Relaxed structures: amorphous Ge29Si13Te42Se16

A learned potential made each cell by melting and quenching, and DFT then relaxed it at 0 K.

A cell of the glass, with its volume free (29 Ge, 16 Se, 13 Si and 42 Te atoms), relaxed in r2SCAN+rVV10:
100
Lattice="14.5986 0 0 0 14.5986 0 0 0 14.5986" pbc="T T T"
Si 4.935 3.641 0.375
Te 8.01 13.232 0.417
Ge 9.748 6.684 0.67
Te 8.152 8.833 0.757
Te 12.103 12.424 0.762
Se 4.209 8.882 1.186
Se 0.327 4.326 1.302
Te 10.418 1.585 1.658
Se 3.562 2.35 1.693
Te 6.851 4.648 1.653
Si 10.133 13.67 1.739
Te 0.384 10.188 2.098
Te 3.322 12.621 2.293
Ge 12.916 7.483 2.457
Si 2.248 4.017 2.569
Si 4.31 10.341 2.845
Te 10.729 5.773 3.014
Se 3.393 5.955 3.009
Se 6.675 0.503 3.47
Te 12.966 1.004 3.549
Te 11.346 9.458 3.734
Te 6.624 11.013 3.716
Ge 13.293 11.262 3.851
Ge 5.262 13.24 3.929
Se 9.891 13.069 3.959
Si 1.176 9.363 4.383
Si 12.123 13.378 4.38
Te 7.202 7.468 4.748
Te 0.726 14.41 4.681
Se 3.422 9.362 4.767
Te 1.475 3.409 4.882
Si 2.278 5.802 4.997
Te 0.151 7.163 5.103
Te 8.787 2.955 5.443
Si 6.961 1.273 5.608
Ge 9.648 6.21 5.659
Se 0.066 10.784 5.773
Se 5.01 2.433 5.925
Te 3.669 13.264 5.964
Te 12.287 4.391 6.053
Ge 11.184 1.868 6.212
Ge 10.802 8.469 6.266
Ge 6.509 9.42 6.515
Se 12.179 13.266 6.686
Ge 6.327 5.878 6.84
Ge 3.785 6.382 6.82
Te 9.059 10.421 6.897
Si 14.316 14.176 6.972
Se 7.397 14.287 7.217
Se 14.422 1.661 7.891
Te 12.7 9.031 8.012
Ge 5.181 13.743 7.977
Si 4.97 2.75 8.18
Te 2.714 8.284 8.287
Te 3.006 4.316 8.405
Si 11.774 4.362 8.504
Se 6.71 7.638 8.636
Te 0.761 12.552 8.66
Te 9.978 6.013 9.071
Te 10.816 2.07 9.221
Te 7.11 3.524 9.225
Te 4.98 11.519 9.306
Te 3.99 0.857 9.531
Ge 8.354 10.739 9.557
Te 13.902 4.976 9.734
Ge 13.204 1.142 9.901
Ge 4.634 7.483 9.939
Te 9.802 13.031 9.914
Ge 11.726 7.783 10.12
Si 13.995 13.503 10.612
Ge 3.515 5.431 10.955
Ge 3.052 12.732 10.998
Te 7.624 14.428 10.995
Te 1.77 10.338 11.118
Te 9.603 9.079 11.21
Te 12.637 11.401 11.243
Ge 5.791 4.278 11.383
Ge 13.781 3.005 11.486
Ge 6.61 11.852 11.545
Te 5.417 9.026 12.069
Ge 12.544 6.321 12.194
Te 7.752 5.849 12.315
Se 1.392 2.928 12.437
Se 0.609 13.885 12.488
Se 11.031 0.203 12.602
Te 0.547 6.939 12.733
Ge 10.791 12.38 12.928
Te 5.46 2.165 13.001
Ge 0.2 11.415 13.057
Te 12.02 3.556 13.314
Ge 8.605 10.926 13.259
Te 4.704 12.688 13.293
Ge 8.658 0.879 13.409
Ge 3.414 10.231 13.617
Si 1.231 4.773 13.81
Te 3.619 5.64 14.101
Ge 6.222 7.302 14.21
Ge 8.844 4.425 14.363
Te 11.844 7.998 14.389
Ge 12.515 1.037 14.521

A cell of the glass, with its volume free (29 Ge, 16 Se, 13 Si and 42 Te atoms), relaxed in r2SCAN+rVV10:
100
Lattice="14.8593 0 0 0 14.8593 0 0 0 14.8593" pbc="T T T"
Si 4.76 6.933 0.065
Ge 12.465 8.387 0.228
Se 2.83 13.84 0.295
Ge 12.843 12.639 0.65
Se 2.909 10.098 0.717
Ge 5.927 3.219 0.866
Te 0.277 3.703 0.903
Te 10.186 9.737 0.974
Te 8.62 2.857 1.114
Te 11.308 5.893 1.135
Te 6.829 11.961 1.096
Ge 6.264 14.526 1.22
Ge 14.095 1.21 1.348
Si 2.495 12.086 1.729
Te 14.431 8.58 2.118
Si 4.043 14.484 2.164
Te 3.82 6.373 2.336
Ge 13.041 4.511 2.426
Te 11.91 2.158 2.535
Ge 8.026 0.786 2.586
Ge 5.898 4.828 2.744
Te 0.181 12.246 2.709
Ge 0.581 0.021 3.072
Ge 9.726 4.542 3.064
Te 7.853 6.419 3.165
Te 10.01 14.126 3.209
Te 2.835 1.429 3.421
Se 3.919 12.579 3.443
Si 13.375 7.746 4.221
Te 10.846 7.829 4.332
Ge 8.703 11.148 4.473
Ge 7.148 1.618 4.732
Te 13.979 5.323 4.716
Te 5.17 3.312 4.788
Te 6.634 9.542 4.892
Ge 11.131 0.797 5.214
Te 14.249 0.386 5.312
Te 9.215 2.762 5.787
Si 10.363 9.826 5.802
Se 1.381 10.019 5.784
Si 14.145 9.066 6.016
Te 6.108 14.536 6.078
Ge 8.056 12.767 6.337
Te 12.538 10.996 6.373
Ge 1.723 14.416 6.542
Te 1.938 2.328 7.138
Te 6.938 5.469 7.264
Te 10.266 13.865 7.327
Ge 6.951 9.347 7.424
Te 3.331 6.918 7.557
Si 1.707 8.857 7.735
Se 14.599 7.653 7.785
Ge 9.468 6.056 7.927
Te 9.468 8.807 8.061
Se 0.164 13.197 8.138
Ge 5.741 7.421 8.396
Ge 9.179 1.312 8.464
Te 6.748 11.729 8.454
Se 11.569 1.8 9.084
Se 3.638 13.528 9.338
Si 2.512 2.514 9.495
Si 1.675 12.332 9.537
Se 2.103 10.027 9.646
Se 12.2 5.463 9.732
Ge 9.449 11.884 9.764
Te 4.981 2.034 10.098
Se 1.951 4.635 10.342
Ge 8.685 6.152 10.421
Ge 11.096 3.512 10.633
Se 12.503 9.023 10.613
Te 12.256 12.605 10.703
Te 8.394 14.237 10.712
Se 1.115 1.202 10.797
Te 8.493 3.552 10.918
Te 6.257 7.208 10.978
Si 12.026 6.935 11.492
Ge 3.399 13.553 11.725
Se 1.204 12.64 11.791
Te 8.443 10.268 11.876
Ge 4.501 4.999 12.027
Ge 10.928 14.639 11.962
Ge 1.192 3.183 12.092
Si 12.203 10.627 12.265
Te 4.921 11.426 12.264
Ge 4.302 0.972 12.389
Se 9.995 6.796 12.477
Te 14.177 6.654 12.807
Ge 7.448 12.723 12.922
Te 11.748 3.086 13.123
Te 2.969 6.977 13.198
Ge 14.092 4.114 13.309
Te 6.611 0.638 13.632
Si 10.255 10.756 13.556
Te 3.109 2.802 13.872
Te 14.06 10.693 13.96
Te 13.913 14.735 14.034
Te 6.533 5.272 14.087
Te 10.172 13.223 14.185
Si 4.983 10.663 14.732
Se 6.214 8.742 14.77

A cell of the glass, with its volume free (29 Ge, 16 Se, 13 Si and 42 Te atoms), relaxed in r2SCAN+rVV10:
100
Lattice="14.5165 0 0 0 14.5165 0 0 0 14.5165" pbc="T T T"
Ge 9.019 6.492 0.047
Se 14.46 11.585 0.042
Ge 0.579 1.015 0.118
Ge 4.937 0.76 0.176
Ge 13.381 6.838 0.245
Ge 13.327 2.673 0.274
Ge 1.65 9.753 0.443
Te 2.731 2.325 0.668
Ge 3.468 13.37 0.87
Te 11.112 5.315 1.018
Te 8.882 8.921 0.994
Se 4.932 8.276 1.146
Ge 1.002 13.348 1.14
Te 7.159 12.209 1.158
Te 1.666 5.902 1.605
Te 10.781 13.544 1.598
Te 5.759 4.214 1.727
Ge 4.174 6.249 2.113
Te 8.912 2.453 2.387
Te 12.86 8.833 2.401
Te 13.244 3.055 2.887
Ge 8.882 12.557 3.127
Si 4.242 9.1 3.184
Te 1.989 10.045 3.192
Te 4.387 13.42 3.338
Te 8.751 6.672 3.49
Te 0.083 13.571 3.554
Si 11.006 2.255 3.797
Ge 12.261 6.709 3.925
Se 6.081 10.145 4.109
Si 8.526 4.22 4.182
Se 2.33 3.031 4.307
Se 9.585 10.61 4.348
Se 4.349 7.049 4.458
Ge 12.152 10.457 4.537
Si 2.31 13.693 4.697
Se 11.374 0.234 4.765
Ge 6.749 7.894 4.828
Te 0.563 6.561 4.931
Te 7.571 13.951 4.991
Te 6.378 3.836 5.419
Se 10.408 3.796 5.425
Si 2.473 1.253 5.769
Si 1.195 4.31 5.861
Te 11.633 8.263 6.196
Se 2.624 12.065 6.29
Te 13.546 3.137 6.419
Ge 9.596 0.461 6.52
Ge 7.681 11.408 6.558
Se 13.895 13.918 7.102
Si 0.582 1.332 7.175
Te 4.428 1.187 7.339
Ge 14.053 7.603 7.269
Te 7.158 8.299 7.33
Se 2.509 4.909 7.591
Te 3.117 8.608 7.577
Te 10.161 12.574 7.732
Ge 7.226 4.052 7.927
Si 0.997 12.486 7.855
Se 14.041 10.78 8.192
Te 9.643 5.085 8.379
Te 5.953 12.031 8.815
Ge 3.153 2.93 8.873
Si 1.005 9.159 8.884
Te 5.425 5.543 9.182
Te 13.321 5.895 9.225
Se 1.088 1.778 9.333
Te 7.639 1.782 9.344
Te 10.134 9.168 9.411
Ge 4.712 9.598 9.473
Te 11.844 1.571 9.735
Ge 8.563 7.078 9.878
Te 2.125 13.102 10.011
Ge 10.499 13.744 10.149
Ge 8.181 11.492 10.258
Si 0.123 7.611 10.493
Ge 9.691 3.259 10.594
Te 2.388 10.443 10.844
Ge 6.212 7.656 10.883
Ge 4.053 4.077 10.968
Ge 5.891 2.409 11.385
Te 12.409 12.649 11.589
Te 2.223 7.087 11.702
Ge 10.781 8.893 11.93
Te 8.406 13.905 11.941
Si 12.77 0.606 12.006
Te 4.831 0.145 12.08
Te 10.08 6.336 12.099
Se 0.487 0.87 12.253
Te 6.996 10.153 12.267
Te 13.366 8.758 12.484
Se 5.457 6.32 13.03
Te 14.139 4.552 13.073
Te 7.768 2.975 13.212
Si 9.274 10.161 13.391
Se 11.489 1.582 13.648
Ge 2.309 4.79 13.653
Te 3.846 11.176 14.144
Ge 9.287 12.511 14.127
Si 6.967 5.164 14.205

A cell of the glass, with its volume free (29 Ge, 16 Se, 13 Si and 42 Te atoms), relaxed in r2SCAN+rVV10:
100
Lattice="14.6794 0 0 0 14.6794 0 0 0 14.6794" pbc="T T T"
Ge 4.205 1.801 0.036
Ge 6.139 6.085 0.235
Te 13.123 6.276 0.239
Te 14.411 3.089 0.468
Ge 3.654 5.469 0.534
Ge 11.376 8.219 0.618
Si 3.959 14.158 0.579
Te 7.696 3.985 0.779
Se 1.745 14.128 1.224
Si 10.818 13.531 1.33
Si 3.744 9.099 1.544
Se 2.251 10.777 1.802
Te 3.202 3.309 1.887
Se 10.792 11.291 1.948
Te 2.237 7.135 1.963
Ge 7.718 7.278 1.964
Se 7.385 9.652 2.122
Te 8.757 0.143 2.209
Te 12.929 14.534 2.2
Se 5.141 13.309 2.424
Te 11.268 3.477 2.576
Ge 10.214 7.343 2.688
Si 5.463 9.01 3.153
Ge 8.932 2.561 3.478
Ge 3.502 11.874 3.515
Si 11.219 5.59 3.948
Te 5.932 6.682 3.958
Te 13.645 6.57 4.214
Se 10.312 8.995 4.418
Ge 12.286 13.165 4.492
Te 5.708 2.156 4.567
Se 4.764 10.342 4.853
Te 14.302 11.368 4.933
Se 8.521 11.735 4.912
Te 1.388 0.468 5.028
Te 13.294 2.91 5.186
Ge 1.836 12.576 5.232
Ge 5.28 14.271 5.223
Te 2.37 4.893 5.428
Te 9.923 0.677 5.784
Ge 13.42 0.365 5.855
Ge 7.717 13.772 5.89
Te 9.969 5.37 6.126
Ge 4.109 3.192 6.307
Si 10.256 7.857 6.385
Si 13.795 7.251 6.664
Ge 0.375 3.895 6.863
Te 1.397 8.364 7.025
Ge 2.724 1.373 7.124
Ge 9.103 11.246 7.166
Se 12.155 8.583 7.514
Te 2.76 12.048 7.635
Te 7.521 2.542 7.837
Te 8.416 8.821 7.815
Se 11.27 12.114 7.764
Se 13.815 5.509 8.146
Te 4.358 14.267 8.061
Si 5.454 3.961 8.157
Te 5.784 6.399 8.209
Ge 10.684 14.415 8.174
Te 7.603 12.938 8.424
Te 13.262 0.291 8.505
Te 1.257 2.483 8.9
Ge 11.76 3.144 9.221
Ge 1.186 9.039 9.542
Te 14.457 11.231 9.851
Te 9.87 5.197 10.026
Si 8.457 3.143 10.12
Te 4.351 3.07 10.274
Te 3.751 9.096 10.304
Ge 4.015 6.235 10.432
Te 10.148 1.206 10.543
Te 10.867 9.619 10.698
Te 14.393 7.611 11.248
Te 13.544 3.811 11.259
Ge 6.538 3.521 11.646
Si 13.178 9.885 11.573
Te 5.773 14.345 11.658
Te 7.369 10.763 11.863
Te 6.331 6.162 12.073
Te 2.364 12.169 12.385
Ge 11.416 5.224 12.59
Se 2.703 1.589 12.843
Ge 2.613 9.527 12.753
Te 13.686 14.649 12.82
Ge 9.512 9.735 12.899
Te 2.274 5.668 12.989
Si 12.906 2.349 13.239
Si 4.564 12.857 13.356
Se 10.72 2.899 13.504
Te 7.628 0.109 13.722
Se 13.368 10.674 13.712
Te 9.343 7.288 13.842
Se 10.573 13.134 13.763
Ge 6.42 2.395 13.862
Ge 0.789 7.751 13.952
Se 4.729 9.18 14.11
Ge 0.912 0.969 14.246
Ge 6.31 11.329 14.241
Si 11.106 10.891 14.394

A cell of the glass, with its volume free (29 Ge, 16 Se, 13 Si and 42 Te atoms), relaxed in r2SCAN+rVV10:
100
Lattice="14.781 0 0 0 14.781 0 0 0 14.781" pbc="T T T"
Te 4.248 13.625 0.023
Si 13.374 3.045 0.123
Ge 13.25 12.478 0.295
Te 10.418 14.607 0.275
Ge 1.515 7.848 0.663
Si 12.048 9.462 0.841
Te 6.914 9.657 0.764
Te 6.75 1.966 0.952
Ge 8.785 7.862 1.059
Se 0.174 6.005 1.408
Si 9.087 1.341 1.729
Se 1.543 1.303 1.815
Si 10.421 3.277 1.802
Ge 7.729 5.763 1.877
Se 13.711 10.549 1.877
Ge 12.499 14.586 1.937
Si 2.933 14.34 2.086
Ge 2.941 10.906 2.154
Te 10.912 7.978 2.523
Te 12.742 2.576 2.641
Se 1.481 12.706 2.752
Te 5.373 6.285 3.053
Te 1.951 8.725 3.09
Se 4.733 0.005 3.392
Te 5.203 11.388 3.481
Te 9.324 4.651 3.615
Ge 4.049 2.334 3.71
Se 8.739 0.399 3.77
Ge 10.998 14.279 3.989
Ge 5.369 8.87 4.537
Te 13.349 7.524 4.823
Te 6.244 2.691 5.226
Te 11.008 11.908 5.169
Si 5.432 5.022 5.339
Te 7.717 9.745 5.613
Ge 10.808 7.064 5.666
Ge 2.816 2.515 5.932
Se 11.777 0.698 5.951
Te 0.289 1.847 6.039
Te 2.985 5.187 5.992
Te 3.254 8.962 6.194
Te 2.81 13.335 6.225
Ge 13.81 5.298 6.292
Ge 5.909 11.495 6.336
Se 6.596 13.789 6.553
Te 7.136 6.229 6.742
Te 0.006 10.728 6.792
Se 11.312 4.873 6.969
Si 11.735 13.465 7.007
Ge 0.935 14.595 7.582
Si 4.649 14.215 7.721
Te 8.725 2.197 7.931
Te 10.953 8.659 7.959
Ge 13.906 12.9 7.983
Ge 3.928 1.747 8.06
Ge 13.539 8.961 8.228
Ge 7.328 4.34 8.519
Te 14.748 6.68 8.455
Te 4.348 8.633 8.672
Si 5.487 10.891 8.686
Te 9.923 13.242 8.747
Ge 11.359 6.077 9.176
Te 7.844 10.18 9.318
Se 12.667 1.198 9.393
Ge 5.191 3.418 9.459
Te 1.932 1.059 9.683
Ge 10.75 3.049 9.703
Te 4.597 12.89 9.911
Ge 7.545 0.702 10.061
Te 3.516 5.302 10.181
Te 8.782 5.572 10.265
Ge 13.921 12.114 10.37
Si 11.184 14.659 10.404
Se 13.437 9.78 10.479
Se 6.077 2.296 11.334
Te 1.67 8.439 11.416
Ge 1.815 3.59 11.471
Te 5.702 7.372 11.598
Se 1.153 12.569 11.561
Te 9.666 1.428 11.721
Te 8.078 11.287 11.847
Te 12.042 12.884 12.048
Te 14.428 5.145 12.094
Ge 10.774 10.073 12.44
Si 3.733 8.378 12.787
Ge 7.239 9.04 13.03
Se 4.417 10.574 13.076
Te 9.377 7.49 13.298
Te 13.892 1.073 13.493
Te 12.86 8.078 13.63
Ge 0.441 9.194 13.612
Ge 0.592 11.69 13.747
Ge 1.762 0.986 14.075
Te 2.653 3.635 14.1
Te 11.167 4.213 14.345
Si 0.312 4.555 14.445
Te 7.346 4.349 14.489
Si 2.927 11.507 14.559
Se 3.676 7.161 14.699
Se 10.635 11.039 14.775

A cell of the glass, with its volume free (29 Ge, 16 Se, 13 Si and 42 Te atoms), relaxed in r2SCAN+rVV10:
100
Lattice="14.7413 0 0 0 14.7413 0 0 0 14.7413" pbc="T T T"
Te 14.313 3.078 0.272
Ge 6.095 2.818 0.368
Te 9.729 8.479 0.679
Te 9.996 0.503 0.925
Te 3.453 3.247 0.956
Te 14.624 10.843 1.047
Ge 12.399 14.039 1.017
Se 3.184 9.554 1.186
Si 5.351 8.786 1.33
Te 0.511 6.692 1.514
Ge 5.603 6.408 1.869
Ge 13.682 1.207 2.032
Ge 13.936 8.713 2.432
Ge 11.511 7.943 2.517
Te 1.183 14.698 2.545
Se 6.49 10.19 2.743
Si 3.959 4.836 2.786
Te 11.611 5.372 2.829
Ge 8.319 8.652 2.83
Ge 6.449 2.629 2.959
Te 5.338 0.211 3.072
Se 12.066 12.952 3.237
Ge 2.024 6.027 3.568
Ge 7.343 6.526 3.598
Te 3.249 11.732 3.899
Ge 14.26 13.349 4.019
Te 8.845 2.439 4.078
Ge 9.294 4.986 4.084
Te 12.847 2.134 4.474
Te 10.258 9.376 4.502
Se 5.057 3.948 4.586
Te 3.28 7.902 4.889
Ge 0.814 11.453 4.885
Te 14.326 9.13 4.974
Te 8.269 13.063 5.153
Te 0.445 4.961 5.267
Si 5.994 14.12 5.311
Si 13.857 0.235 5.731
Te 6.438 7.56 5.797
Si 4.255 12.665 5.983
Ge 8.994 7.743 6.318
Te 1.455 1.029 6.565
Te 10.001 5.394 6.595
Ge 1.571 6.881 6.798
Te 5.859 1.304 6.963
Se 11.97 12.092 7.073
Se 0.957 11.742 7.264
Si 2.447 13.464 7.299
Te 5.163 10.766 7.404
Si 12.559 14.256 7.576
Ge 9.086 13.335 7.654
Te 10.439 0.858 7.797
Te 3.088 4.812 7.999
Te 13.331 3.481 8.065
Te 8.955 9.296 8.421
Ge 5.879 5.213 8.464
Te 7.018 14.529 8.973
Ge 0.444 1.771 9.137
Te 13.001 7.528 9.075
Ge 10.497 11.67 9.071
Ge 5.372 12.479 9.314
Se 13.86 14.431 9.456
Ge 3.352 1.873 9.841
Te 3.023 13.633 9.8
Se 1.844 7.991 9.945
Ge 10.424 7.735 9.954
Ge 13.296 5.032 10.139
Si 2.321 5.742 10.21
Te 6.047 3.049 10.267
Te 5.802 7.186 10.266
Te 14.092 11.22 10.424
Te 9.391 5.414 10.452
Te 6.733 11.209 11.106
Se 0.603 4.713 11.33
Ge 13.246 8.997 11.341
Si 11.478 4.794 11.731
Ge 4.174 5.749 11.718
Te 10.941 13.656 11.677
Te 10.781 9.242 12.058
Te 11.215 2.38 12.15
Si 1.858 8.34 12.228
Se 2.581 10.527 12.311
Te 2.868 1.759 12.475
Ge 14.736 1.761 12.516
Ge 13.181 12.56 12.507
Se 7.525 0.124 12.709
Ge 4.987 3.598 12.679
Se 14.497 7.992 13.06
Si 6.745 12.76 13.109
Te 0.522 13.935 13.175
Se 3.051 6.894 13.495
Se 11.863 5.834 13.669
Si 9.376 13.869 13.701
Se 5.978 9.174 13.87
Si 4.069 10.452 14.017
Se 8.443 11.852 14.339
Te 4.532 12.933 14.254
Te 12.205 11.068 14.46
Ge 11.532 3.517 14.683
Te 7.016 5.352 14.729
